Relaxed structures from a DFT study of the gas-phase silylation Cu(acac)2 + Si2H6 → Cu(SiH3)(acac) + SiH3OC(CH3)(CHC(CH3)(O)); acac: acetylacetonate

They can include metastable forms and fragments. Learned potentials proposed many of the starting structures.

A free molecule (5 C, 1 Cu, 10 H, 2 O and 1 Si atoms, doublet), relaxed in ωB97X-D3(BJ):
19
pbc="F F F"
Cu -1.323 -1.194 -0.34
C 0.842 1.372 2.151
H 1.706 2.024 1.967
H -0.003 1.974 2.519
H 1.091 0.645 2.939
C 0.405 0.622 0.915
O -0.6 -0.144 1.094
C 1.108 0.816 -0.289
H 1.947 1.511 -0.264
C 0.826 0.192 -1.519
C 1.679 0.509 -2.724
H 2.121 -0.425 -3.103
H 2.477 1.229 -2.5
H 1.034 0.91 -3.521
O -0.114 -0.644 -1.721
Si -3.007 -2.184 0.87
H -2.427 -2.948 2.01
H -3.905 -1.136 1.434
H -3.856 -3.127 0.081

The products' complex (10 C, 1 Cu, 20 H, 4 O and 2 Si atoms, doublet), relaxed in ωB97X-D3(BJ):
37
pbc="F F F"
Cu 0.109 -0.383 1.122
C -2.979 1.584 -4.116
H -2.46 1.102 -4.959
H -2.926 2.674 -4.228
H -4.031 1.258 -4.152
C -2.358 1.118 -2.833
O -2.387 -0.201 -2.703
C -1.805 1.993 -1.937
H -1.873 3.057 -2.163
C -1.05 1.595 -0.774
C -0.423 2.633 0.111
H -0.601 3.658 -0.24
H -0.84 2.51 1.124
H 0.656 2.426 0.172
O -0.892 0.389 -0.501
C 2.667 -3.193 2.999
H 2.326 -3.009 4.03
H 2.163 -4.107 2.649
H 3.754 -3.348 2.994
C 2.236 -2.033 2.129
O 0.983 -1.826 2.1
C 3.218 -1.295 1.439
H 4.257 -1.599 1.57
C 2.961 -0.208 0.583
C 4.124 0.476 -0.104
H 4.125 1.542 0.171
H 5.093 0.032 0.157
H 3.977 0.419 -1.194
O 1.814 0.268 0.317
Si -1.801 -0.419 2.461
H -1.516 -0.436 3.928
H -2.622 -1.639 2.181
H -2.728 0.74 2.233
Si -2.672 -1.201 -1.364
H -1.497 -2.004 -0.982
H -3.323 -0.438 -0.281
H -3.679 -2.134 -1.937
